Relaxed structures from a DFT study of a regular Al-O bond near the interface of amorphous Al2O3 on amorphous InGaZn4O7

They can include metastable forms and reference structures, such as a clean host or a free molecule. Learned potentials proposed many of the starting structures, and made any amorphous part.

A reaction's end (Al52Ga11H2In11O156Zn44), relaxed in r2SCAN:
276
Lattice="11 0 0 0 11 0 0 0 25.5228" pbc="T T T"
Al 3.63 1.329 0.034
Zn 3.538 4.354 0.05
Zn 0.566 1.31 0.206
O 5.493 3.871 0.192
O 8.582 7.752 0.203
Al 10.699 4.544 0.338
Zn 2.274 6.95 0.375
Zn 5.102 8.635 0.382
Ga 6.641 0.491 0.522
Zn 10.536 7.879 0.453
O 7.018 9.722 0.588
In 7.579 5.818 0.682
O 3.22 8.822 0.797
Zn 8.618 2.303 1.435
O 2.994 5.577 1.445
O 6.019 7.197 1.446
O 3.943 1.865 1.695
O 10.427 1.544 1.835
O 6.868 1.359 2.133
O 7.751 3.976 2.078
O 10.859 4.442 2.131
O 0.873 7.587 2.098
In 7.749 8.448 2.137
In 5.689 3.184 2.28
Zn 4.465 6.504 2.38
Zn 1.347 5.682 2.571
O 8.7 6.593 2.587
Zn 2.359 8.885 2.626
Zn 10.712 10.885 2.801
Ga 3.045 0.941 3.041
O 9.537 9.354 2.982
O 1.667 10.667 3.042
Zn 0.333 2.764 3.17
O 4.867 4.868 3.335
Zn 10.48 7.663 3.524
In 8.935 4.804 3.649
O 3.793 7.893 3.62
O 6.951 9.574 3.675
Zn 6.317 0.604 3.849
O 2.16 2.42 3.805
O 4.404 10.967 3.802
O 5.462 2.493 4.397
O 1.939 5.455 4.442
Zn 5.243 8.961 4.437
Ga 8.65 10.009 4.627
O 10.196 3.362 4.71
In 3.418 3.839 4.67
O 10.281 0.164 4.802
Zn 5.729 5.756 4.84
O 0.926 8.372 4.835
O 9.942 6.306 5.052
Zn 2.602 7.286 5.068
Zn 1.034 10.325 5.196
O 7.553 5.007 5.279
O 7.664 0.436 5.367
O 6.355 7.386 5.575
Zn 4.311 0.57 5.666
In 0.37 4.827 5.751
O 8.916 8.646 5.847
Zn 9.431 1.58 5.915
Ga 8.128 6.853 5.919
O 2.457 0.268 6.146
O 4.64 4.66 6.1
In 6.446 3.242 6.18
O 5.019 9.765 6.205
In 10.771 7.962 6.591
O 1.833 3.59 6.65
O 3.265 7.715 6.822
Zn 6.621 10.795 6.904
O 5.404 1.464 7.039
Zn 1.528 1.657 6.999
O 8.207 2.484 7.145
Zn 5.356 8.146 7.236
Zn 2.884 9.618 7.344
O 0.573 6.175 7.425
O 0.812 9.516 7.43
O 10.714 1.501 7.582
O 8.711 6.849 7.743
Zn 4.67 5.118 7.981
O 6.242 4.038 8.216
Zn 2.35 6.801 8.218
O 6.724 9.599 8.41
Zn 9.715 2.876 8.548
Ga 1.975 3.84 8.513
O 5.575 6.758 8.541
Zn 4.243 1.203 8.57
Zn 0.057 10.846 8.593
Zn 7.007 2.351 8.778
Zn 7.287 5.617 8.848
O 2.553 2.113 8.855
Zn 10.235 5.731 8.924
O 3.849 10.313 8.908
O 3.106 5.13 9.125
In 8.311 8.482 9.122
O 0.393 4.025 9.405
O 8.789 4.468 9.355
O 9.492 10.127 9.617
O 5.7 1.413 9.922
O 2.356 7.712 9.856
O 8.567 2.041 10.087
Zn 5.65 10.22 10.053
O 10.426 7.152 10.232
O 1.137 10.971 10.234
O 7.499 7.063 10.414
Zn 5.491 7.272 10.399
Ga 8.512 0.333 10.746
In 2.816 9.612 10.651
In 2.136 1.704 10.942
Ga 8.418 3.701 11.106
Ga 1.066 7.254 11.051
Zn 3.439 5.12 11.225
O 4.722 8.832 11.242
Zn 10.744 9.917 11.306
O 7.138 10.33 11.307
Ga 5.391 2.511 11.359
O 3.679 3.199 11.429
O 6.601 3.923 11.365
Zn 0.38 4.429 11.371
O 3.5 0.328 11.745
Zn 8.955 6.933 11.707
O 9.582 4.975 11.854
O 4.906 6.146 11.964
O 1.169 8.814 12.016
O 9.712 0.326 12.137
O 0.658 2.652 12.073
O 1.681 5.779 12.072
O 9.326 8.637 12.583
Zn 6.441 5.318 12.784
O 8.501 2.705 12.912
Ga 10.161 1.879 12.964
Zn 4.691 7.856 12.982
Zn 7.674 9.567 13.005
O 5.631 1.675 13.111
Al 4.104 0.61 13.348
O 7.962 6.237 13.645
Zn 10.904 8.64 13.647
Zn 9.631 5.312 13.817
O 2.974 7.596 13.931
O 3.094 1.731 14.143
Ga 7.12 2.457 14.112
Zn 1.503 2.824 14.108
Zn 4.309 3.259 14.124
Al 1.983 6.099 14.053
O 6.266 8.352 14.098
O 2.798 4.499 14.252
O 0.221 6.798 14.251
O 4.186 10.082 14.287
O 0.06 1.44 14.426
O 10.81 4.026 14.428
O 6.17 4.092 14.36
O 1.119 9.791 14.646
O 7.174 10.632 14.591
Al 2.722 9.124 14.743
Al 7.458 7.321 14.977
Al 5.727 9.818 15.263
Al 0.286 0.122 15.476
O 7.812 1.906 15.753
O 8.796 7.978 15.893
O 9.689 10.469 15.891
Al 8.088 0.191 15.956
O 1.815 5.982 16.006
Al 0.232 6.72 16.044
Al 10.877 3.863 16.149
Al 5.92 4.792 16.09
O 4.573 3.228 16.19
Al 2.965 4.43 16.187
O 4.335 5.687 16.197
O 1.569 3.251 16.331
O 6.711 6.424 16.253
O 5.381 0.211 16.54
O 2.9 8.934 16.514
O 10.145 5.5 16.643
O 5.937 8.849 16.749
O 7.473 4.211 16.91
Al 9.636 9.044 16.949
H 3.784 9.111 16.877
O 0.862 0.632 16.954
O 0.235 8.222 16.979
Al 4.878 1.778 17.192
O 9.88 2.985 17.227
Al 8.016 2.594 17.477
Al 1.693 1.949 17.59
Al 8.651 5.32 17.601
Al 3.621 6.254 17.71
O 7.761 10.872 17.674
Al 6.505 7.481 17.854
Al 1.65 8.742 17.893
O 3.332 1.398 17.993
Al 6.071 10.191 18.049
O 3.07 4.628 18.066
O 6.242 2.451 18.176
O 7.838 6.531 18.57
O 5.076 6.658 18.632
O 2.487 7.322 18.557
O 9.576 9.448 18.684
H 3.583 8.586 18.813
O 1.824 10.194 18.784
O 4.167 9.365 18.896
O 8.835 1.853 18.987
O 1.124 2.874 18.993
Al 10.235 3.033 19.108
Al 3.421 0.038 19.209
Al 8.955 0.112 19.227
O 9.188 4.521 19.151
O 6.517 8.818 19.175
O 5.304 0.333 19.314
Al 5.806 3.067 19.749
Al 2.523 4.087 19.656
O 1.143 5.329 20.038
O 6.484 4.68 20.107
O 0.741 8.373 20.113
Al 9.998 8.463 20.07
O 4.02 3.066 20.179
Al 8.198 5.596 20.182
Al 5.24 5.916 20.237
O 10.66 0.298 20.338
Al 2.048 6.971 20.361
Al 5.136 8.677 20.424
Al 1.12 10.177 20.448
O 9.383 6.939 20.497
O 7.856 10.872 20.607
O 3.581 5.544 20.658
O 2.581 0.226 20.795
Al 6.194 0.358 20.867
O 10.504 3.065 20.961
O 3.352 8.23 21.012
O 6.045 2.092 21.216
O 5.887 7.187 21.246
Al 0.503 4.449 21.413
O 5.338 9.987 21.608
Al 10.744 1.478 21.704
O 9.533 9.153 21.651
Al 4.406 2.57 21.881
O 2.118 3.808 21.984
O 8.346 5.544 22.054
O 1.82 6.604 22.159
Al 9.038 7.288 22.215
Al 8.473 10.501 22.253
O 0.959 10.036 22.383
Al 3.267 5.304 22.527
Al 2.407 0.262 22.557
O 9.27 1.159 22.606
O 4.019 1.111 22.783
O 4.71 4.058 22.842
Al 3.01 8.031 22.761
O 1.135 1.594 22.887
O 6.874 0.29 23.031
O 10.749 4.836 22.981
Al 5.984 7.224 23.108
O 7.659 7.915 23.061
O 4.222 6.772 23.201
O 10.444 7.481 23.312
O 7.535 3.377 23.442
Al 8.931 4.581 23.37
Al 10.649 9.287 23.408
Al 5.104 10.533 23.36
O 3.286 9.815 23.495
Al 7.896 1.66 23.583
Al 1.654 3.227 23.731
Al 0.819 6.337 23.68
O 9.009 9.937 23.915
Al 6.028 4.218 24.039
O 2.266 5.042 24.092
O 5.761 8.858 24.098
O 6.542 5.874 24.249
O 1.959 7.84 24.238
Al 7.733 8.889 24.573
O 3.026 2.705 24.732
Al 2.144 9.55 25.017
O 5.057 0.386 25.093
O 0.394 3.123 25.072
O 0.324 9.514 25.12
O 9.078 4.717 25.154
O 8.018 1.468 25.307
O 0.361 6.119 25.45
O 2.187 0.299 25.519

A reaction's end (Al52Ga11H2In11O156Zn44), relaxed in HSE06:
276
Lattice="11 0 0 0 11 0 0 0 25.5228" pbc="T T T"
Al 3.607 1.346 0.043
Zn 3.562 4.389 0.052
Zn 0.541 1.335 0.203
O 5.514 3.894 0.175
O 8.553 7.761 0.17
Al 10.675 4.586 0.346
Zn 2.224 6.984 0.39
Zn 10.506 7.909 0.442
Zn 5.08 8.636 0.374
Ga 6.633 0.496 0.501
O 6.991 9.728 0.57
In 7.564 5.823 0.67
O 3.195 8.848 0.781
Zn 8.612 2.284 1.423
O 2.989 5.612 1.432
O 6.003 7.202 1.416
O 3.954 1.861 1.696
O 10.425 1.549 1.839
O 6.863 1.358 2.104
O 7.77 3.97 2.066
O 10.858 4.478 2.129
O 0.87 7.602 2.098
In 7.743 8.449 2.108
In 5.717 3.194 2.269
Zn 4.46 6.52 2.381
O 8.639 6.579 2.541
Zn 1.358 5.697 2.579
Zn 2.369 8.908 2.628
Zn 10.734 10.889 2.809
O 9.537 9.357 2.937
O 1.685 10.689 3.029
Ga 3.055 0.961 3.056
Zn 0.335 2.787 3.162
O 4.874 4.875 3.311
Zn 10.496 7.704 3.55
In 8.942 4.821 3.634
O 3.799 7.913 3.621
O 6.957 9.577 3.632
O 4.407 0.01 3.837
O 2.18 2.452 3.796
Zn 6.311 0.637 3.852
O 5.54 2.538 4.364
O 1.963 5.462 4.445
Zn 5.287 8.94 4.444
In 3.441 3.858 4.644
Ga 8.64 10.005 4.584
O 10.211 3.387 4.694
O 10.274 0.152 4.786
Zn 5.758 5.72 4.836
O 0.924 8.373 4.866
O 9.967 6.293 5.007
Zn 2.61 7.311 5.077
O 7.674 0.42 5.348
O 7.584 5.016 5.277
Zn 0.99 10.311 5.269
O 6.352 7.368 5.563
Zn 4.277 0.485 5.72
In 0.392 4.826 5.733
O 8.936 8.614 5.751
Zn 9.431 1.552 5.923
Ga 8.127 6.858 5.899
O 4.648 4.641 6.086
O 2.426 0.237 6.199
In 6.455 3.222 6.177
O 5.088 9.745 6.199
In 10.739 7.929 6.602
O 1.827 3.591 6.667
O 3.262 7.732 6.838
Zn 6.641 10.803 6.909
O 5.391 1.46 7.018
Zn 1.541 1.67 7.036
O 8.201 2.459 7.135
Zn 5.352 8.141 7.243
O 0.574 6.16 7.406
O 0.744 9.499 7.436
Zn 2.804 9.592 7.427
O 10.72 1.479 7.587
O 8.755 6.917 7.716
Zn 4.7 5.123 7.971
O 6.269 4.047 8.183
Zn 2.345 6.785 8.22
O 6.78 9.629 8.436
Zn 9.725 2.862 8.542
Ga 1.995 3.84 8.523
O 5.612 6.759 8.546
Zn 4.259 1.195 8.578
Zn 0.061 10.841 8.641
Zn 7.02 2.374 8.79
Zn 7.32 5.63 8.833
O 2.581 2.129 8.896
Zn 10.265 5.716 8.944
O 3.857 10.31 8.907
O 3.13 5.134 9.112
In 8.348 8.512 9.149
O 8.804 4.468 9.33
O 0.417 4.016 9.408
O 9.525 10.134 9.684
O 2.349 7.764 9.82
O 5.719 1.414 9.92
O 8.584 2.047 10.076
Zn 5.702 10.237 10.075
O 10.462 7.135 10.238
O 1.189 10.988 10.253
O 7.552 7.077 10.407
Zn 5.547 7.27 10.416
In 2.858 9.62 10.668
Ga 8.572 0.371 10.803
In 2.19 1.699 10.992
Ga 1.1 7.274 11.04
Ga 8.448 3.683 11.101
Zn 3.485 5.121 11.238
O 4.763 8.836 11.223
O 7.192 10.366 11.338
Ga 5.44 2.483 11.38
O 6.633 3.913 11.351
Zn 0.459 4.4 11.371
Zn 10.809 9.996 11.394
O 3.741 3.201 11.472
Zn 9.009 6.916 11.704
O 3.549 0.314 11.764
O 9.646 4.923 11.817
O 1.728 5.796 12.035
O 4.941 6.167 11.979
O 1.208 8.822 12.02
O 0.743 2.652 12.142
O 9.772 0.413 12.179
O 9.409 8.614 12.606
Zn 6.473 5.312 12.776
O 8.487 2.659 12.898
Zn 4.644 7.899 12.988
Zn 7.788 9.575 12.986
O 5.705 1.618 13.094
Ga 10.207 1.969 13.111
Al 4.2 0.525 13.366
O 8.049 6.161 13.61
Zn 0.005 8.534 13.651
Zn 9.726 5.237 13.765
O 2.967 7.621 13.967
O 3.236 1.709 14.128
Ga 7.13 2.437 14.111
Zn 4.313 3.299 14.055
Al 2.018 6.116 14.077
O 6.438 8.246 14.052
Zn 1.581 2.684 14.154
O 2.728 4.46 14.235
O 0.212 6.64 14.223
O 4.369 9.927 14.207
O 6.173 4.071 14.339
O 0.225 1.207 14.384
O 10.564 3.691 14.405
O 7.248 10.608 14.61
Al 7.641 7.247 14.943
O 1.069 9.521 14.891
Al 2.815 9.039 15.089
Al 5.882 9.619 15.117
Al 0.289 10.98 15.541
O 7.773 1.889 15.784
O 9.073 7.823 15.839
Al 8.074 0.182 16.02
O 4.335 5.697 16.02
O 1.763 5.966 15.999
O 9.667 10.447 16.038
O 2.936 10.654 16.025
Al 10.764 3.804 16.119
Al 2.949 4.452 16.149
Al 5.879 4.788 16.055
Al 0.151 6.725 16.05
O 4.571 3.263 16.172
O 6.828 6.388 16.228
O 1.493 3.257 16.263
H 3.856 10.914 16.305
H 2.227 0.014 16.636
O 5.287 0.26 16.614
O 10.065 5.428 16.578
O 3.141 8.222 16.656
O 6.272 8.922 16.688
O 0.886 0.587 17.039
O 7.38 4.168 16.967
Al 9.729 8.957 16.994
O 0.304 8.151 17.148
Al 4.835 1.88 17.204
O 9.857 2.89 17.254
Al 3.495 6.501 17.419
Al 7.962 2.566 17.53
Al 8.512 5.394 17.532
Al 1.576 2.062 17.569
O 7.677 0.005 17.755
Al 6.386 7.47 17.788
O 3.054 4.721 17.941
Al 1.904 8.575 17.91
O 3.244 1.568 17.986
Al 6.023 10.264 17.977
O 6.173 2.395 18.265
O 5.018 6.543 18.444
O 7.758 6.625 18.568
O 2.416 7.139 18.703
O 9.451 9.439 18.683
O 2.198 10.036 18.832
O 1.059 2.974 18.96
O 8.779 1.898 19.079
Al 10.17 3.093 19.117
O 9.13 4.584 19.09
O 5.927 8.834 19.069
Al 8.899 0.138 19.244
O 5.058 0.158 19.347
Al 3.301 0.351 19.282
Al 2.51 4.218 19.511
Al 5.74 3.13 19.783
O 3.936 3.124 20.127
O 6.446 4.722 20.096
O 1.124 5.289 20.119
Al 5.176 5.952 20.096
O 0.715 8.417 20.149
Al 9.986 8.514 20.072
Al 8.165 5.642 20.156
O 10.654 0.253 20.27
Al 2.011 6.949 20.387
Al 1.154 10.147 20.439
O 9.314 7.007 20.47
Al 5.016 8.657 20.58
O 7.73 10.815 20.572
O 3.564 5.578 20.669
O 2.414 0.419 20.805
Al 6.083 0.36 20.883
O 10.498 3.028 20.958
O 3.293 8.341 21.004
O 5.883 2.08 21.188
O 5.837 7.181 21.2
Al 0.563 4.333 21.449
Al 10.721 1.424 21.677
O 9.505 9.191 21.653
O 5.274 9.998 21.667
Al 4.215 2.644 21.873
O 8.377 5.553 22.031
O 2.191 3.744 22.064
O 1.83 6.641 22.171
Al 9.019 7.299 22.197
Al 8.389 10.486 22.236
O 0.926 10.077 22.372
O 9.214 1.126 22.53
Al 3.278 5.335 22.536
Al 2.322 0.321 22.6
O 3.929 1.149 22.781
O 4.701 4.084 22.842
Al 2.972 8.068 22.774
O 1.041 1.621 22.941
O 6.821 0.322 23.001
O 10.783 4.801 22.982
O 7.623 7.939 23.012
Al 5.966 7.222 23.091
O 4.206 6.825 23.18
O 10.43 7.491 23.275
O 7.547 3.384 23.406
Al 8.946 4.587 23.351
Al 10.601 9.307 23.383
Al 5.05 10.566 23.393
O 3.24 9.846 23.495
Al 7.881 1.662 23.552
Al 0.81 6.354 23.674
Al 1.63 3.268 23.792
O 8.952 9.947 23.899
Al 6.037 4.222 24.013
O 2.264 5.087 24.102
O 5.741 8.869 24.088
O 6.535 5.882 24.215
O 1.928 7.868 24.238
Al 7.689 8.889 24.556
O 3.004 2.737 24.773
Al 2.107 9.572 25.015
O 5.035 0.412 25.083
O 0.382 3.163 25.116
O 9.065 4.743 25.13
O 0.285 9.537 25.089
O 8.003 1.473 25.272
O 0.33 6.153 25.434
O 2.161 0.323 25.493

A reaction's end (Al52Ga11H2In11O156Zn44), relaxed in HSE06:
276
Lattice="11 0 0 0 11 0 0 0 25.5228" pbc="T T T"
Al 3.643 1.34 0.019
Zn 3.562 4.357 0.025
Zn 0.588 1.332 0.183
O 5.5 3.82 0.172
O 8.613 7.765 0.208
Al 10.749 4.563 0.299
Zn 2.292 6.976 0.352
Zn 10.57 7.886 0.429
Zn 5.127 8.64 0.398
Ga 6.672 0.501 0.517
O 7.054 9.738 0.587
In 7.639 5.833 0.69
O 3.233 8.835 0.774
Zn 8.643 2.31 1.434
O 3.026 5.598 1.406
O 6.05 7.204 1.445
O 3.946 1.866 1.682
O 10.457 1.55 1.819
O 6.883 1.368 2.123
O 7.775 3.991 2.064
O 10.918 4.451 2.078
O 0.886 7.59 2.09
In 7.77 8.454 2.128
In 5.718 3.189 2.263
Zn 4.484 6.514 2.369
Zn 1.384 5.689 2.545
O 8.699 6.586 2.575
Zn 2.371 8.899 2.604
Zn 10.717 10.896 2.802
Ga 3.053 0.953 3.032
O 9.544 9.355 2.973
O 1.679 10.678 3.033
Zn 0.348 2.796 3.147
O 4.877 4.869 3.309
Zn 10.493 7.672 3.52
O 3.798 7.901 3.609
O 6.96 9.574 3.649
In 8.925 4.817 3.658
O 4.405 0.005 3.818
O 2.182 2.436 3.795
Zn 6.313 0.633 3.856
O 5.528 2.531 4.363
O 1.954 5.455 4.43
Zn 5.275 8.941 4.435
In 3.436 3.853 4.621
Ga 8.64 9.996 4.613
O 10.207 3.404 4.667
O 10.261 0.159 4.791
Zn 5.738 5.721 4.845
O 0.917 8.368 4.845
O 9.946 6.304 5.038
Zn 2.604 7.302 5.061
Zn 1.002 10.313 5.201
O 7.561 5.01 5.285
O 7.657 0.407 5.374
O 6.337 7.37 5.564
Zn 4.246 0.492 5.697
In 0.381 4.833 5.727
O 8.91 8.624 5.816
Ga 8.109 6.851 5.915
Zn 9.392 1.527 5.95
O 4.62 4.635 6.08
O 2.399 0.239 6.183
In 6.423 3.216 6.184
O 5.027 9.737 6.191
In 10.745 7.933 6.577
O 1.778 3.587 6.674
O 3.223 7.715 6.836
Zn 6.586 10.79 6.906
O 5.349 1.452 7.016
Zn 1.493 1.662 7.017
O 8.165 2.462 7.148
Zn 5.309 8.126 7.232
O 0.534 6.16 7.415
O 0.74 9.481 7.445
Zn 2.786 9.592 7.405
O 10.675 1.475 7.592
O 8.682 6.863 7.736
Zn 4.639 5.103 7.971
O 6.214 4.034 8.19
Zn 2.305 6.782 8.228
O 6.698 9.606 8.424
Ga 1.928 3.831 8.53
O 5.542 6.743 8.538
Zn 4.206 1.195 8.572
Zn 9.68 2.856 8.563
Zn 0.01 10.821 8.609
Zn 6.971 2.368 8.802
Zn 7.26 5.613 8.837
O 2.514 2.11 8.874
Zn 10.202 5.714 8.937
O 3.803 10.306 8.919
O 3.074 5.114 9.114
In 8.265 8.479 9.11
O 0.352 4.011 9.421
O 8.746 4.453 9.36
O 9.445 10.105 9.627
O 5.653 1.416 9.923
O 2.315 7.715 9.854
O 8.53 2.028 10.094
Zn 5.618 10.216 10.065
O 1.115 10.953 10.233
O 10.411 7.113 10.252
O 7.472 7.067 10.394
Zn 5.462 7.255 10.403
In 2.786 9.598 10.666
Ga 8.487 0.323 10.759
In 2.101 1.679 10.953
Ga 8.377 3.68 11.116
Ga 1.047 7.237 11.061
Zn 3.41 5.094 11.249
O 4.688 8.819 11.237
Zn 10.716 9.899 11.306
O 7.095 10.364 11.325
Ga 5.351 2.484 11.378
O 3.643 3.171 11.438
O 6.564 3.892 11.377
Zn 0.335 4.399 11.399
Zn 8.919 6.917 11.695
O 3.447 0.309 11.776
O 9.534 4.946 11.864
O 4.882 6.131 11.964
O 1.137 8.799 12.014
O 9.702 0.321 12.127
O 0.632 2.617 12.091
O 1.646 5.754 12.066
O 9.279 8.629 12.559
Zn 6.41 5.293 12.8
O 8.46 2.665 12.918
Ga 10.127 1.859 12.987
Zn 4.648 7.841 12.985
Zn 7.642 9.568 13.002
O 5.584 1.661 13.129
Al 4.063 0.591 13.375
O 7.92 6.237 13.647
Zn 10.835 8.614 13.646
Zn 9.592 5.31 13.825
O 2.911 7.587 13.894
Ga 7.092 2.419 14.128
Zn 1.465 2.79 14.131
Zn 4.275 3.246 14.137
Al 1.935 6.086 14.058
O 6.231 8.34 14.099
O 3.066 1.716 14.172
O 0.179 6.78 14.243
O 2.765 4.491 14.251
O 4.14 10.059 14.309
O 10.768 4.008 14.423
O 6.155 4.064 14.37
O 10.984 1.437 14.475
O 1.025 9.806 14.606
O 7.156 10.631 14.585
Al 2.628 9.114 14.702
Al 7.44 7.327 14.989
Al 5.718 9.793 15.254
Al 0.214 0.105 15.507
O 7.777 1.883 15.779
O 8.865 7.909 15.841
Al 7.99 0.16 16.019
O 1.751 5.962 15.991
Al 0.163 6.711 16.038
O 9.617 10.462 15.975
Al 10.838 3.847 16.139
Al 5.887 4.77 16.091
O 4.564 3.242 16.191
Al 2.917 4.446 16.171
O 4.303 5.689 16.174
O 1.536 3.249 16.323
O 6.702 6.395 16.252
O 2.733 8.863 16.43
O 5.409 0.228 16.506
O 10.096 5.468 16.626
O 6.204 8.87 16.712
H 3.474 9.322 16.933
O 0.866 0.615 16.954
O 7.429 4.19 16.952
O 0.181 8.164 17.048
Al 9.604 8.995 16.965
Al 4.869 1.784 17.158
O 9.858 2.969 17.238
Al 7.994 2.571 17.491
Al 1.675 1.952 17.572
Al 8.616 5.312 17.601
Al 3.614 6.242 17.699
Al 6.49 7.459 17.832
O 7.691 10.905 17.759
Al 1.639 8.693 17.896
O 3.325 1.422 17.967
O 3.052 4.62 18.047
Al 5.974 10.188 18.048
O 6.218 2.4 18.187
O 4.144 9.617 18.182
O 5.091 6.595 18.596
O 7.838 6.558 18.569
O 2.512 7.308 18.555
H 3.976 8.747 18.56
O 9.516 9.43 18.698
O 1.827 10.151 18.794
O 8.823 1.859 19.014
O 1.118 2.873 18.985
Al 3.4 0.049 19.147
Al 10.222 3.035 19.101
Al 8.904 0.108 19.223
O 9.195 4.539 19.151
O 6.286 8.785 19.203
O 5.239 0.286 19.413
Al 2.525 4.073 19.634
Al 5.814 3.048 19.747
O 1.171 5.325 20.04
O 6.511 4.657 20.089
O 0.76 8.361 20.121
Al 10.019 8.473 20.076
O 4.035 3.085 20.177
Al 8.209 5.604 20.186
Al 5.269 5.886 20.209
O 10.663 0.281 20.337
Al 2.092 6.962 20.318
Al 1.129 10.175 20.443
O 9.367 6.965 20.497
O 3.609 5.565 20.645
Al 5.251 8.598 20.631
O 7.839 10.848 20.626
O 2.595 0.22 20.765
Al 6.184 0.359 20.911
O 3.466 8.281 20.936
O 10.513 3.062 20.953
O 6.058 2.1 21.224
O 5.973 7.092 21.286
Al 0.527 4.43 21.393
Al 10.764 1.471 21.683
O 9.555 9.16 21.661
O 5.416 9.957 21.699
Al 4.42 2.586 21.876
O 2.15 3.815 21.962
O 8.382 5.542 22.054
O 1.887 6.663 22.121
Al 9.061 7.287 22.219
Al 8.496 10.512 22.259
O 0.997 10.032 22.37
Al 2.436 0.272 22.526
Al 3.304 5.323 22.503
O 9.298 1.16 22.603
Al 3.05 8.059 22.722
O 4.045 1.114 22.764
O 1.162 1.6 22.849
O 4.742 4.07 22.838
O 10.793 4.849 22.955
O 6.902 0.313 23.053
O 7.69 7.896 23.088
O 4.258 6.8 23.173
Al 6.028 7.189 23.162
O 10.482 7.483 23.286
O 7.579 3.384 23.445
Al 8.977 4.585 23.362
Al 10.674 9.286 23.384
Al 5.135 10.541 23.404
O 3.321 9.824 23.471
Al 7.935 1.67 23.587
Al 0.87 6.358 23.644
Al 1.68 3.238 23.698
O 9.033 9.937 23.911
Al 6.061 4.199 24.044
O 2.3 5.061 24.051
O 5.799 8.847 24.124
O 2 7.856 24.202
O 6.558 5.853 24.291
Al 7.76 8.896 24.582
O 3.036 2.71 24.711
O 0.416 3.136 25.027
Al 2.166 9.56 24.983
O 5.076 0.391 25.101
O 9.122 4.742 25.137
O 0.352 9.511 25.09
O 8.047 1.478 25.306
O 0.406 6.137 25.412
O 2.204 0.308 25.483
